Relaxed structures: amorphous SiO2/HfO2 with an oxide layer of 50% Eu and 50% Ta

Each slab has the added oxide between SiO2 below and HfO2 above. Learned potentials melted, quenched and relaxed it. DFT then relaxed only its middle, for up to 12 steps.

A slab (Eu4Hf24O112Si24Ta4), relaxed in r2SCAN:
168
Lattice="10.5 0 0 0 10.5 0 0 0 29" pbc="T T F"
O 9.89 1.242 5.035
O 2.17 0.05 5.075
O 4.675 0.869 5.101
O 7.197 1.579 5.278
O 4.207 8.718 5.437
O 5.341 3.475 5.556
Si 0.76 0.581 5.728
Si 3.661 10.243 5.705
Si 5.706 1.906 5.82
O 4.379 6.017 5.814
O 2.787 3.875 5.917
Si 8.631 1.666 6.028
Si 4.265 4.461 6.269
Si 4.683 7.5 6.427
O 0.191 9.733 6.435
O 8.65 3.185 6.617
O 0.354 4.46 6.585
O 1.183 1.843 6.653
O 6.298 7.531 6.689
Si 1.56 3.396 6.864
O 8.454 5.859 6.992
Si 9.352 4.511 7.221
O 8.646 0.603 7.27
O 3.704 10.429 7.33
O 5.608 1.663 7.437
Si 7.62 7.162 7.576
O 8.622 8.437 7.573
Si 9.533 9.768 7.577
O 3.813 7.754 7.783
O 4.452 4.374 7.894
Si 4.726 0.668 8.36
O 2.054 3.38 8.41
O 9.582 4.357 8.817
Si 3.269 4.284 8.998
O 2.626 5.749 9.041
O 6.926 6.779 9.03
O 10.283 10.169 8.956
Si 3.115 7.276 9.138
O 5.652 10.041 9.062
O 3.893 1.431 9.536
O 1.991 8.024 9.924
O 4.395 7.417 10.178
Si 5.986 7.06 10.321
O 3.985 3.937 10.42
Si 9.717 4.734 10.39
O 9.437 6.366 10.493
Si 0.328 10.313 10.464
O 1.982 10.354 10.524
Si 6.039 9.989 10.656
Si 3.277 0.773 10.885
O 7.11 0.599 10.977
O 6.514 8.445 10.99
O 0.755 4.594 11.062
O 8.748 3.805 11.244
O 10.185 8.999 11.153
O 5.782 5.75 11.285
O 4.463 10.169 11.35
O 10.417 1.047 11.418
Si 9.889 7.495 11.557
Si 4.502 4.804 11.691
Eu 2.81 8.371 11.991
O 2.772 1.675 12.103
Eu 8.454 1.889 12.146
O 3.105 5.651 12.09
O 0.875 7.022 12.101
Si 1.446 5.464 12.239
O 8.748 7.57 12.684
O 5.031 3.955 12.963
O 5.747 1.4 13.267
O 6.903 9.62 13.304
O 1.783 9.886 13.422
Ta 1.431 1.334 13.554
O 0.996 5.215 13.738
Si 7.651 8.193 13.681
O 10.12 1.863 13.941
Si 5.76 2.882 13.976
Si 5.825 0.022 14.138
O 2.109 2.995 14.141
O 6.542 7.13 14.057
O 7.352 3.133 14.193
O 2.891 7.445 14.275
O 4.43 9.793 14.376
O 8.628 8.825 14.9
O 4.829 2.691 15.29
Hf 2.663 9.276 15.295
O 2.165 0.883 15.416
Hf 1.533 6.125 15.416
Eu 4.933 6.641 15.421
O 6.575 0.413 15.586
Eu 9.127 3.066 15.605
O 3.13 4.991 15.785
Hf 2.96 2.987 15.891
O 1.014 8.101 15.979
O 0.108 4.815 16.126
Ta 8.007 9.793 16.351
O 9.27 0.889 16.532
O 6.108 4.978 16.454
O 3.902 8.288 16.597
O 6.704 8.354 16.658
O 1.663 2.878 17.631
O 1.682 6.329 17.734
O 4.182 3.004 17.795
O 9.213 9.188 17.762
O 9.665 3.069 17.874
O 9.55 6.51 17.947
Hf 0.515 8.103 17.944
O 1.307 10.021 17.917
O 4.186 10.245 18.038
Hf 0.184 1.322 18.111
O 4.683 6.441 18.114
Hf 5.325 8.46 18.106
Hf 5.47 1.358 18.176
O 6.701 2.874 18.245
Ta 5.709 4.509 18.162
Hf 0.286 4.691 18.178
O 6.886 10.423 18.306
O 7.061 5.352 19.168
Hf 3.062 6.408 19.384
O 7.14 8.02 19.395
Hf 2.929 2.983 19.476
Ta 8.467 6.504 19.531
O 1.868 8.123 19.492
Hf 8.351 9.733 19.536
Hf 2.766 9.972 19.463
O 1.862 4.677 19.588
O 9.615 0.83 19.703
O 1.833 1.288 19.65
O 4.538 1.427 19.913
O 4.391 4.63 19.852
O 9.707 5.012 19.936
O 4.304 8.322 19.905
O 9.688 8.185 19.962
O 3.222 2.979 21.562
O 8.473 2.972 21.558
O 3.215 6.488 21.566
O 8.467 6.482 21.558
O 3.213 9.986 21.563
O 8.463 9.983 21.556
O 5.75 2.981 21.75
O 0.5 2.98 21.75
O 0.493 6.482 21.757
O 5.742 6.483 21.759
O 0.491 9.983 21.757
O 5.741 9.982 21.758
Hf 4.629 1.233 22.045
Hf 9.879 1.232 22.042
Hf 4.633 4.73 22.046
Hf 9.884 4.728 22.041
Hf 9.878 8.233 22.043
Hf 4.626 8.234 22.051
Hf 1.966 2.98 23.144
Hf 7.217 2.977 23.141
Hf 1.964 6.482 23.148
Hf 7.217 6.48 23.143
Hf 1.962 9.984 23.147
Hf 7.214 9.981 23.143
O 3.257 1.233 23.519
O 8.507 1.227 23.516
O 3.261 4.731 23.515
O 8.512 4.727 23.509
O 3.255 8.238 23.523
O 8.508 8.232 23.513
O 0.815 1.236 23.572
O 6.067 1.234 23.571
O 0.82 4.73 23.57
O 6.072 4.729 23.571
O 0.815 8.233 23.57
O 6.067 8.232 23.573

A slab (Eu4Hf24O112Si24Ta4), relaxed in r2SCAN:
168
Lattice="10.5 0 0 0 10.5 0 0 0 30" pbc="T T F"
O 2.688 8.373 5.445
O 8.114 7.74 5.542
O 5.634 8.903 5.485
O 8.917 5.226 5.777
O 0.233 7.231 5.766
O 9.83 2.774 5.989
O 2.514 5.866 6.115
Si 4.132 8.754 6.147
O 7.098 3.295 6.193
Si 9.237 6.753 6.205
O 1.936 1.716 6.265
Si 1.753 7.309 6.292
Si 7.04 8.724 6.289
O 4.945 4.82 6.435
O 4.581 2.198 6.455
Si 8.638 3.799 6.49
O 7.721 10.191 6.508
Si 0.407 1.832 6.817
O 3.812 10.216 6.755
O 10.269 0.332 6.861
Si 5.612 3.394 6.859
Si 3.354 1.25 6.966
Si 3.883 5.871 7.01
O 4.424 7.41 7.035
Si 8.854 0.055 7.62
O 9.16 6.843 7.828
O 6.888 8.104 7.81
O 1.863 7.658 7.912
O 8.757 3.938 8.117
O 0.353 2.418 8.355
O 3.043 1.366 8.534
O 8.46 1.379 8.47
O 5.71 3.415 8.463
O 3.432 5.638 8.565
Si 8.254 7.881 8.682
O 9.001 9.326 8.665
Si 9.342 2.672 8.948
Si 2.546 6.866 9.19
O 3.56 7.998 9.793
Si 5.6 2.998 9.996
Si 3.053 1.631 10.121
O 6.19 1.504 10.152
O 8.356 7.459 10.214
O 1.488 6.272 10.284
O 6.014 9.326 10.351
O 9.109 2.793 10.537
O 4.051 2.874 10.471
O 1.637 2.131 10.694
Si 4.887 8.148 10.709
O 5.501 6.664 10.764
O 3.513 0.312 10.938
O 6.316 4.14 10.886
Si 6.5 0.224 11.092
O 8.063 0.491 11.507
Si 9.182 7.865 11.583
O 0.061 8.696 11.696
Si 5.83 5.432 11.756
Si 0.868 5.906 11.763
Si 8.829 1.881 11.892
O 0.621 4.279 11.925
O 9.754 6.309 11.994
Si 1.062 2.717 12.073
O 4.335 8.599 12.182
Si 4.033 10.218 12.385
O 5.597 0.302 12.465
O 10.344 1.737 12.497
O 4.465 4.901 12.539
O 8.077 8.459 12.557
O 6.894 5.902 12.83
O 8.008 2.675 13.037
O 1.716 6.542 12.957
O 2.179 2.751 13.252
Eu 1.347 8.662 13.483
O 2.897 10.295 13.476
Eu 8.642 4.871 13.62
Ta 3.762 3.648 13.744
O 4.947 2.36 13.997
Eu 6.997 8.21 14.323
Eu 6.997 1.622 14.914
O 8.441 6.642 15.048
O 5.369 6.868 15.001
O 5.724 10.054 15.042
O 8.884 0.28 15.082
O 6.803 4.162 15.189
O 10.058 4.124 15.315
O 10.404 8.513 15.291
O 3.79 4.492 15.441
Ta 5.506 5.303 15.877
Si 9.691 9.818 16.062
O 3.062 9.117 16.275
Ta 4.761 10.051 16.646
Hf 9.337 7.131 16.712
O 8.228 2.29 16.805
O 8.461 8.932 16.847
Ta 9.505 3.715 16.998
O 5.755 1.225 17.08
O 0.381 10.147 17.154
O 8.59 5.321 17.327
O 5.817 8.835 17.484
O 5.929 5.769 17.615
O 0.647 6.989 17.674
Hf 1.891 8.964 17.88
O 0.447 3.922 18.239
O 3.402 10.282 18.449
O 3.225 4.207 18.524
Hf 7.171 1.841 18.582
O 8.521 0.247 18.738
O 2.96 7.277 18.692
Hf 1.823 5.547 18.813
O 8.301 7.275 18.782
O 8.471 3.525 18.931
Hf 7.249 9.114 18.941
Hf 7.159 5.19 19.117
O 6.011 3.38 19.212
O 6.132 0.427 19.574
O 0.348 8.951 19.766
Hf 4.271 3.85 20.127
O 5.689 8.55 20.078
Hf 4.294 0.089 20.235
O 0.449 1.861 20.19
O 0.359 5.573 20.213
O 5.532 5.625 20.241
Hf 9.811 0.248 20.279
Hf 9.926 3.528 20.301
Hf 4.259 7.243 20.282
Hf 9.716 7.292 20.276
O 3.592 1.955 20.636
O 2.993 5.487 20.707
O 8.37 5.512 20.734
O 8.429 8.984 20.738
O 8.447 1.921 20.765
O 3.18 8.969 20.811
O 4.34 0.213 22.365
O 9.589 0.214 22.364
O 4.335 3.722 22.363
O 9.586 3.715 22.365
O 4.341 7.215 22.363
O 9.59 7.217 22.362
O 1.813 0.216 22.56
O 7.063 0.215 22.556
O 1.81 3.715 22.56
O 7.06 3.716 22.559
O 1.816 7.218 22.554
O 7.065 7.217 22.562
Hf 2.926 1.966 22.849
Hf 8.177 1.966 22.849
Hf 2.929 5.467 22.847
Hf 8.177 5.466 22.848
Hf 2.932 8.967 22.849
Hf 8.182 8.966 22.85
Hf 0.344 0.214 23.948
Hf 5.597 0.214 23.947
Hf 0.34 3.715 23.949
Hf 5.589 3.716 23.946
Hf 0.347 7.216 23.944
Hf 5.594 7.216 23.948
O 4.3 1.972 24.317
O 9.549 1.967 24.322
O 4.297 5.469 24.323
O 9.55 5.469 24.319
O 4.305 8.965 24.323
O 9.556 8.967 24.322
O 1.49 1.965 24.376
O 6.74 1.964 24.372
O 1.49 5.466 24.37
O 6.739 5.465 24.373
O 1.497 8.964 24.371
O 6.746 8.967 24.374

A slab (Eu4Hf24O112Si24Ta4), relaxed in r2SCAN:
168
Lattice="10.5 0 0 0 10.5 0 0 0 30" pbc="T T F"
O 8.064 9.692 5.43
O 6.904 7.275 5.672
O 8.141 2.042 5.872
O 1.685 6.778 5.941
O 9.667 7.594 5.946
O 1.143 9.414 5.935
O 4.306 6.373 6.068
Si 8.178 8.204 6.136
O 1.596 1.596 6.249
O 2.412 4.269 6.309
Si 8.206 0.493 6.425
Si 0.683 7.931 6.469
O 10.346 3.455 6.624
Si 2.838 5.842 6.595
Si 5.647 7.048 6.724
Si 0.858 0.258 6.817
O 9.749 0.4 6.939
Si 1.409 3.101 6.882
Si 8.802 3.103 6.948
O 8.108 4.556 7.123
O 6.993 0.261 7.52
O 5.395 8.51 7.453
O 7.948 8.412 7.756
O 6.148 6.028 7.872
O 0.767 7.976 8.1
O 2.857 6.079 8.189
Si 6.639 9.309 8.188
O 8.52 2.298 8.345
O 1.36 10.481 8.34
Si 7.375 5.182 8.44
O 1.627 2.932 8.469
Si 0.899 9.18 9.19
O 6.852 3.969 9.374
Si 3.741 5.481 9.421
O 8.489 5.848 9.446
O 3.701 3.921 9.547
O 6.06 9.505 9.639
Si 7.724 2.638 9.669
O 3.188 1.242 9.788
Si 2.578 2.709 9.765
O 10.072 9.33 10.08
O 2.203 9.153 10.194
O 6.706 1.664 10.406
O 9.049 2.866 10.526
O 4.458 6.233 10.582
Si 3.002 10.455 10.829
Si 8.548 5.922 11.113
O 1.9 3.06 11.209
O 7.683 8.935 11.194
Si 6.05 9.49 11.326
O 4.428 10.101 11.347
Si 9.226 8.763 11.366
O 6.968 5.983 11.475
O 9.515 7.158 11.454
Si 5.538 6.559 11.905
O 1.992 0.584 11.983
Si 6.443 1.705 12.03
Si 9.07 3.124 12.103
O 9.149 4.75 12.103
O 5.52 8.113 12.056
Si 1.429 2.03 12.403
O 6.512 0.153 12.453
O 5.1 2.387 12.514
O 10.325 2.211 12.554
O 7.714 2.517 12.72
O 9.754 9.465 12.724
O 5.11 5.913 13.309
O 1.755 2.295 14.009
Si 9.556 9.636 14.308
Eu 4.74 1.902 14.615
O 0.178 0.272 14.724
O 3.929 3.991 14.805
O 8.201 10.433 14.811
Si 0.426 1.863 14.973
O 9.477 8.179 15.045
O 3.329 0.117 15.062
O 9.837 3.016 15.064
O 6.447 3.624 15.065
Ta 5.45 5.182 15.066
O 7.144 6.071 15.735
O 1.953 6.105 16.03
O 6.225 1.288 16.338
Eu 8.249 3.772 16.39
O 4.197 8.255 16.352
O 1.113 1.806 16.523
Ta 7.718 0.154 16.619
Eu 2.602 4.013 16.565
Hf 8.482 7.362 16.558
O 6.87 8.778 16.604
O 1.587 9.093 16.603
Ta 2.59 0.329 16.675
O 3.637 2.012 16.783
O 4.636 5.478 16.799
O 9.486 5.538 17.021
Ta 2.539 7.532 16.966
O 8.864 1.621 17.22
O 9.179 9.457 17.361
Hf 5.328 8.731 17.922
O 3.841 10.306 18.146
Eu 5.133 1.925 18.446
O 1.133 3.831 18.499
O 6.47 3.93 18.488
O 6.58 10.44 18.508
O 1.244 0.228 18.609
Hf 10.476 1.941 18.597
O 3.757 3.863 18.6
O 6.384 7.09 18.601
O 3.79 7.247 18.57
O 1.222 7.273 18.603
O 9.125 7.313 18.669
Hf 4.99 5.468 18.878
O 9.182 3.525 19.011
Hf 10.202 5.454 18.957
Hf 10.215 9.114 19.049
O 9.363 0.584 19.579
Hf 2.545 0.13 20.224
O 3.562 1.861 20.181
Hf 2.422 3.7 20.165
Hf 7.557 3.85 20.185
Hf 7.629 7.258 20.212
Hf 7.558 0.038 20.278
Hf 2.508 7.281 20.267
O 3.568 5.518 20.405
O 8.76 5.535 20.386
O 3.552 8.977 20.449
O 6.67 1.964 20.523
O 0.984 2.097 20.543
O 8.813 8.897 20.485
O 6.249 5.435 20.633
O 1.018 5.458 20.614
O 6.334 8.912 20.682
O 1.032 8.976 20.663
O 2.193 0.212 22.3
O 7.442 0.218 22.307
O 2.193 3.719 22.301
O 7.448 3.715 22.309
O 2.197 7.214 22.3
O 7.448 7.208 22.305
O 4.917 0.217 22.503
O 10.163 0.215 22.492
O 4.918 3.715 22.494
O 10.169 3.719 22.505
O 4.921 7.215 22.502
O 10.169 7.218 22.497
Hf 0.778 1.965 22.781
Hf 6.033 1.967 22.792
Hf 0.784 5.469 22.786
Hf 6.035 5.464 22.788
Hf 0.782 8.968 22.782
Hf 6.031 8.966 22.789
Hf 3.442 0.214 23.887
Hf 8.696 0.214 23.889
Hf 3.445 3.714 23.885
Hf 8.697 3.716 23.895
Hf 3.445 7.214 23.888
Hf 8.698 7.215 23.89
O 2.146 1.965 24.253
O 4.587 1.969 24.313
O 7.399 1.969 24.268
O 9.841 1.96 24.309
O 2.147 5.47 24.263
O 4.589 5.46 24.308
O 7.399 5.465 24.267
O 9.843 5.47 24.314
O 2.15 8.967 24.257
O 4.591 8.964 24.313
O 7.402 8.964 24.259
O 9.844 8.967 24.31

A slab (Eu4Hf24O112Si24Ta4), relaxed in r2SCAN:
168
Lattice="10.5 0 0 0 10.5 0 0 0 30" pbc="T T F"
O 3.106 8.949 5.4
O 0.48 10.253 5.429
O 5.95 8.423 5.551
O 4.925 0.256 5.881
O 8.492 9.428 5.988
O 8.967 1.576 6.13
Si 4.584 9.181 6.078
Si 1.683 9.349 6.123
O 7.892 6.78 6.226
Si 9.61 0.079 6.308
Si 7.364 8.308 6.396
O 0.907 7.991 6.517
O 6.48 2.259 6.644
O 8.209 4.13 6.82
O 10.202 5.732 6.939
Si 5.309 1.259 7.085
Si 8.014 2.541 7.052
Si 8.597 5.654 7.17
O 2.145 10.183 7.435
O 3.987 2.076 7.453
Si 0.682 6.831 7.595
O 4.511 8.769 7.672
O 10.131 0.107 7.865
O 2.105 6.207 7.967
O 7.072 8.589 7.979
O 5.833 0.377 8.348
Si 1.116 0.447 8.428
O 1.533 2.036 8.413
O 8.243 2.182 8.624
Si 5.747 9.278 8.618
Si 3.064 2.583 8.651
O 3.358 4.165 8.719
O 8.265 6.064 8.72
O 0.012 7.313 9
Si 2.675 5.5 9.286
Si 9.27 6.656 9.845
O 3.609 1.795 9.953
O 3.785 6.458 10.014
O 0.86 0.307 10.065
Si 7.765 2.121 10.2
O 5.894 8.905 10.166
O 1.583 5.076 10.359
O 6.261 1.576 10.504
O 8.367 7.692 10.704
O 8.84 1.035 10.767
O 0.223 2.88 10.833
Si 10.425 1.271 11.033
O 7.818 3.524 10.964
O 9.703 5.507 10.957
Si 4.759 1.646 11.077
Si 6.893 8.157 11.209
Si 0.469 4.42 11.325
Si 4.405 6.698 11.493
O 6.089 6.689 11.456
O 4.457 0.284 11.867
O 4.562 2.962 11.98
O 4.054 8.135 12.092
Eu 7.622 4.99 12.441
O 3.931 5.487 12.434
O 0.135 0.884 12.586
O 7.074 8.956 12.558
O 0.81 4.478 12.868
Si 4.061 9.579 12.854
Si 4.445 4.093 13.113
O 2.503 9.77 13.235
O 5.918 4.34 13.733
O 0.189 8.242 13.989
Si 10.047 0.857 14.105
O 5.079 9.592 14.114
O 8.591 0.142 14.214
O 8.683 4.463 14.209
O 3.522 3.641 14.347
Si 1.458 9.283 14.347
Ta 7.035 9.54 14.475
O 10.073 2.333 14.754
O 0.707 0.09 14.947
Eu 1.386 3.912 14.904
O 7.627 7.966 15.105
O 2.152 8.388 15.467
Ta 0.131 7.299 15.683
O 7.419 2.302 15.774
Ta 8.746 3.538 15.797
O 1.472 5.984 15.765
Eu 5.356 3.481 15.968
O 9.12 6.26 16.022
O 5.559 6.774 16.018
O 4.516 1.513 16.245
O 6.521 10.104 16.306
Eu 3.441 7.086 16.703
O 10.449 3.858 16.793
O 7.346 4.611 16.831
Ta 7.245 6.645 16.774
Si 5.088 0.187 16.875
O 3.838 4.781 17.033
O 10.485 8.503 17.081
O 4.023 9.492 17.091
O 7.96 7.984 17.881
O 5.547 0.461 18.529
O 6.218 6.005 18.53
O 1.933 2.926 18.613
O 8.852 2.891 18.619
O 2.206 8.095 18.58
O 5.479 3.266 18.669
O 1.843 5.456 18.74
O 1.972 0.173 18.783
Hf 0.176 4.101 18.83
O 9.029 5.461 18.784
Hf 0.355 9.487 18.807
O 9.03 10.472 18.764
Hf 3.518 4.145 18.881
O 5.44 8.43 18.912
Hf 7.29 4.209 19.042
Hf 7.173 9.489 18.96
Hf 3.667 9.414 19.143
O 0.115 7.966 20.069
Hf 8.965 1.533 20.185
Hf 1.926 1.61 20.218
Hf 5.467 1.741 20.224
Hf 1.968 6.806 20.201
Hf 5.567 6.929 20.25
Hf 8.995 6.746 20.286
O 0.167 2.714 20.362
O 3.693 2.709 20.419
O 7.411 8.046 20.416
O 7.223 2.738 20.5
O 3.865 5.475 20.451
O 7.176 0.234 20.624
O 3.69 7.951 20.589
O 0.245 0.204 20.665
O 3.823 0.242 20.674
O 0.236 5.48 20.716
O 7.247 5.452 20.73
O 2.001 1.367 22.323
O 5.502 1.367 22.326
O 9.002 1.368 22.326
O 2.003 6.619 22.332
O 5.502 6.615 22.329
O 9.005 6.619 22.329
O 2.005 4.092 22.521
O 5.504 4.088 22.523
O 9.005 4.092 22.526
O 2.005 9.34 22.524
O 5.505 9.338 22.521
O 9.003 9.34 22.523
Hf 0.254 5.207 22.814
Hf 3.755 5.206 22.812
Hf 7.255 5.204 22.811
Hf 0.253 10.455 22.807
Hf 3.756 10.453 22.806
Hf 7.255 10.455 22.81
Hf 2.004 2.617 23.909
Hf 5.503 2.616 23.912
Hf 9.004 2.617 23.912
Hf 2.003 7.869 23.917
Hf 5.504 7.868 23.913
Hf 9.003 7.868 23.914
O 0.254 1.322 24.279
O 3.754 1.321 24.277
O 7.255 1.321 24.284
O 0.257 3.762 24.336
O 3.754 3.763 24.337
O 7.253 3.762 24.338
O 0.253 6.573 24.288
O 3.755 6.572 24.285
O 7.254 6.572 24.282
O 0.253 9.016 24.336
O 3.755 9.014 24.337
O 7.252 9.013 24.337

A slab (Eu4Hf24O112Si24Ta4), relaxed in r2SCAN:
168
Lattice="10.5 0 0 0 10.5 0 0 0 30" pbc="T T F"
O 5.563 3.87 5.445
O 8.309 4.967 5.459
O 2.836 3.386 5.679
O 0.028 6.51 5.718
O 0.514 9.245 5.834
O 0.252 3.848 5.942
O 1.137 1.319 6.136
Si 7.028 4.199 6.146
Si 9.777 5.136 6.181
O 6.629 0.207 6.339
Si 4.324 3.213 6.321
O 9.182 0.542 6.358
O 4.456 1.588 6.449
O 7.637 2.713 6.355
Si 1.472 2.885 6.415
Si 0.607 7.782 6.548
O 4.326 9.26 6.498
Si 0.201 0.11 6.669
Si 5.103 0.162 6.891
Si 7.81 1.194 6.854
O 2.194 7.564 6.867
O 6.644 5.121 7.441
Si 3.623 8.075 7.437
O 4.365 4.037 7.743
O 4.559 6.758 7.651
O 9.522 5.233 7.768
O 10.154 7.907 7.872
O 1.792 2.909 8.007
Si 5.218 5.362 8.21
O 0.399 10.289 8.291
O 5.194 0.178 8.498
O 7.838 1.337 8.456
O 3.38 8.829 8.863
Si 10.381 8.952 9.104
Si 9.534 4.778 9.322
O 8.205 3.835 9.514
Si 1.544 2.91 9.601
Si 7.597 2.319 9.728
Si 4.362 9.904 9.653
O 0.449 4.101 9.765
O 5.207 5.566 9.812
O 9.044 9.234 9.96
O 5.939 2.381 10.103
O 0.848 8.108 10.132
O 3.072 3.13 10.208
O 0.814 1.653 10.331
O 9.541 6.081 10.294
O 3.722 0.688 10.432
Si 4.339 2.177 10.651
O 8.627 1.689 10.785
O 5.261 9.192 10.759
Si 0.124 6.987 11.106
Si 10.101 1.516 11.447
Si 5.316 5.85 11.413
Si 9.068 9.262 11.607
O 6.199 7.123 11.813
O 6.171 4.584 11.943
O 1.25 6.09 11.85
O 10.037 10.485 12.025
Si 6.067 8.726 12.088
O 7.556 9.37 12.099
O 3.87 5.989 12.194
O 9.756 7.877 12.161
O 4.55 2.517 12.257
O 10.393 2.532 12.63
Si 5.979 3.198 12.701
O 7.158 2.131 12.835
Si 2.43 5.934 12.959
O 5.42 9.098 13.503
O 2.331 4.535 13.787
O 2.073 7.095 14.091
O 5.861 3.543 14.305
Eu 0.516 3.323 14.463
Hf 7.464 2.234 14.803
O 8.856 3.603 14.875
O 8.241 0.464 15.081
O 2.13 1.844 15.107
Eu 3.852 3.304 15.072
O 9.878 8.426 15.294
Ta 0.75 7.243 15.485
O 10.413 5.605 15.639
Eu 5.731 9.57 15.576
O 5.948 1.331 16.12
O 4.247 5.098 16.21
O 0.522 0.145 16.353
O 7.278 5.766 16.445
O 4.703 7.728 16.535
Hf 9.103 9.928 16.468
O 3.551 10.055 16.508
Ta 2.18 0.876 16.741
Hf 8.926 4.498 16.714
O 7.475 3.059 16.914
O 7.472 8.695 16.881
O 0.078 3.24 16.969
Ta 5.557 6.045 17.05
O 3.611 2.425 17.142
O 1.38 7.69 17.182
Si 6.746 1.736 17.523
O 7.803 0.592 17.918
Hf 3.828 8.641 18.163
O 1.591 1.693 18.444
O 9.679 5.011 18.534
O 9.683 9.739 18.457
O 5.44 4.728 18.558
O 5.435 9.732 18.616
O 2.184 9.798 18.635
Hf 3.978 3.289 18.849
O 5.699 7.194 18.763
O 9.157 7.477 18.843
O 5.833 2.005 18.852
O 2.193 4.302 18.863
Hf 7.394 8.548 18.905
Ta 0.29 3.245 18.981
Hf 0.574 8.406 19.02
O 9.068 2.648 19.167
O 2.929 7.244 19.313
Eu 9.193 0.724 20.086
Hf 5.402 0.451 20.224
O 3.775 1.832 20.225
Hf 9.186 5.982 20.244
Hf 2.079 0.62 20.252
Hf 2.145 5.717 20.294
Hf 5.934 5.747 20.318
O 0.52 6.983 20.424
O 0.616 1.957 20.545
O 7.414 7.143 20.499
O 7.264 9.943 20.541
O 0.373 4.527 20.704
O 7.474 4.608 20.712
O 4.011 4.747 20.717
O 0.543 9.724 20.686
O 3.865 9.805 20.746
O 2.172 0.475 22.364
O 5.677 0.472 22.363
O 9.176 0.476 22.364
O 2.181 5.725 22.377
O 5.68 5.724 22.377
O 9.183 5.729 22.383
O 2.176 3.198 22.569
O 5.679 3.197 22.566
O 9.179 3.201 22.572
O 2.181 8.445 22.561
O 5.679 8.443 22.562
O 9.18 8.448 22.57
Hf 0.431 9.563 22.846
Hf 3.93 9.562 22.843
Hf 7.428 9.561 22.847
Hf 0.429 4.316 22.865
Hf 3.929 4.313 22.857
Hf 7.429 4.316 22.863
Hf 2.176 1.723 23.952
Hf 5.677 1.723 23.951
Hf 9.176 1.723 23.953
Hf 2.182 6.979 23.959
Hf 5.68 6.977 23.96
Hf 9.182 6.98 23.966
O 0.424 0.428 24.321
O 3.927 0.43 24.315
O 7.426 0.429 24.32
O 0.437 5.683 24.34
O 3.932 5.682 24.332
O 7.43 5.682 24.337
O 0.427 2.87 24.386
O 3.927 2.871 24.381
O 7.426 2.87 24.385
O 0.434 8.126 24.379
O 3.93 8.127 24.38
O 7.428 8.125 24.381
